Relaxed surfaces of Rb3V5Na2Ag8Cs2O20 (I222)

Miller indices refer to the conventional cell with roughly a = 29.1 Å, b = 5.8 Å, c = 7.5 Å. A slab's termination, or an adsorbate's site, needn't be the most stable one. Unless it was free, the lattice is the bulk crystal's, which may come from another functional.

A (100) slab (8 Ag, 2 Cs, 2 Na, 20 O, 3 Rb and 5 V atoms), relaxed in r2SCAN+rVV10:
40
Lattice="5.816 0 0 0 7.4778 0 0 0 29.9348" pbc="T T F"
O 4.822 2.736 8.236
O 0.994 4.741 8.236
Cs 0 0 8.857
V 0 3.739 9.185
Ag 2.966 2.309 9.26
Ag 2.85 5.169 9.26
O 1.01 2.698 10.172
O 4.806 4.78 10.172
O 3.906 0.994 11.077
O 1.91 6.484 11.077
V 2.908 0 12.068
Ag 0.001 1.759 12.088
Ag 5.815 5.719 12.088
Rb 2.908 3.739 12.175
O 1.942 1.004 13.086
O 3.874 6.474 13.086
O 4.809 2.734 13.998
O 1.007 4.744 13.998
Rb 0 0 14.967
Na 2.908 1.857 14.967
V 0 3.739 14.967
Na 2.908 5.621 14.967
O 1.007 2.734 15.937
O 4.809 4.744 15.937
O 3.874 1.004 16.849
O 1.942 6.474 16.849
Ag 5.815 1.759 17.847
Rb 2.908 3.739 17.76
Ag 0.001 5.719 17.847
V 2.908 0 17.867
O 1.91 0.994 18.858
O 3.906 6.484 18.858
O 4.806 2.698 19.763
O 1.01 4.78 19.763
Ag 2.85 2.309 20.675
V 0 3.739 20.75
Ag 2.966 5.169 20.675
Cs 0 0 21.078
O 0.994 2.736 21.699
O 4.822 4.741 21.699

A (100) slab (16 Ag, 4 Cs, 4 Na, 40 O, 6 Rb and 10 V atoms), relaxed in r2SCAN+rVV10 with the first 48 atoms held:
80
Lattice="5.816 0 0 0 7.4778 0 0 0 44.4914" pbc="T T F"
O 4.8 2.743 13.997
O 1.016 4.735 13.997
Rb 0 0 14.967
Na 2.908 1.872 14.967
V 0 3.739 14.967
Na 2.908 5.606 14.967
O 1.016 2.743 15.938
O 4.8 4.735 15.938
O 3.915 0.965 16.819
O 1.901 6.513 16.819
V 2.908 0 17.825
Ag 5.807 1.882 17.834
Ag 0.009 5.596 17.834
Rb 2.908 3.739 17.872
O 1.964 1.06 18.807
O 3.852 6.418 18.807
O 4.792 2.771 19.749
O 1.025 4.707 19.749
Cs 0 0 20.75
V 0 3.739 20.745
Ag 2.907 1.887 20.781
Ag 2.909 5.59 20.781
O 0.949 2.707 21.745
O 4.867 4.77 21.745
O 3.857 1.032 22.747
O 1.959 6.446 22.747
V 2.908 0 23.746
Ag 5.815 1.851 23.71
Cs 2.908 3.739 23.742
Ag 0.001 5.626 23.71
O 1.884 0.968 24.742
O 3.933 6.51 24.742
O 4.872 2.679 25.685
O 0.944 4.799 25.685
Rb 0 0 26.62
Ag 2.899 1.857 26.658
V 0 3.739 26.666
Ag 2.917 5.621 26.658
O 1.007 2.774 27.672
O 4.809 4.704 27.672
O 3.924 0.996 28.554
O 1.892 6.482 28.554
V 2.908 0 29.524
Na 0 1.867 29.524
Rb 2.908 3.739 29.524
Na 0 5.611 29.524
O 1.892 0.996 30.494
O 3.924 6.482 30.494
O 4.822 2.737 8.238
O 0.994 4.741 8.238
Cs 0 0 8.858
V 0 3.739 9.187
Ag 2.965 2.308 9.26
Ag 2.851 5.17 9.26
O 1.01 2.696 10.173
O 4.806 4.781 10.173
O 3.907 0.993 11.079
O 1.909 6.485 11.079
V 2.908 0 12.071
Ag 0.002 1.757 12.091
Ag 5.814 5.721 12.091
Rb 2.908 3.739 12.171
O 1.943 1.008 13.087
O 3.873 6.47 13.087
O 4.851 2.731 31.405
O 0.965 4.746 31.405
Rb 0 0 32.321
Ag 2.91 1.982 32.401
V 0 3.739 32.42
Ag 2.906 5.495 32.401
O 0.999 2.746 33.413
O 4.817 4.731 33.413
O 3.918 1.043 34.318
O 1.898 6.435 34.318
Ag 0.057 1.431 35.231
Ag 5.759 6.047 35.231
V 2.908 0 35.305
Cs 2.908 3.739 35.634
O 1.914 1.002 36.254
O 3.902 6.476 36.254
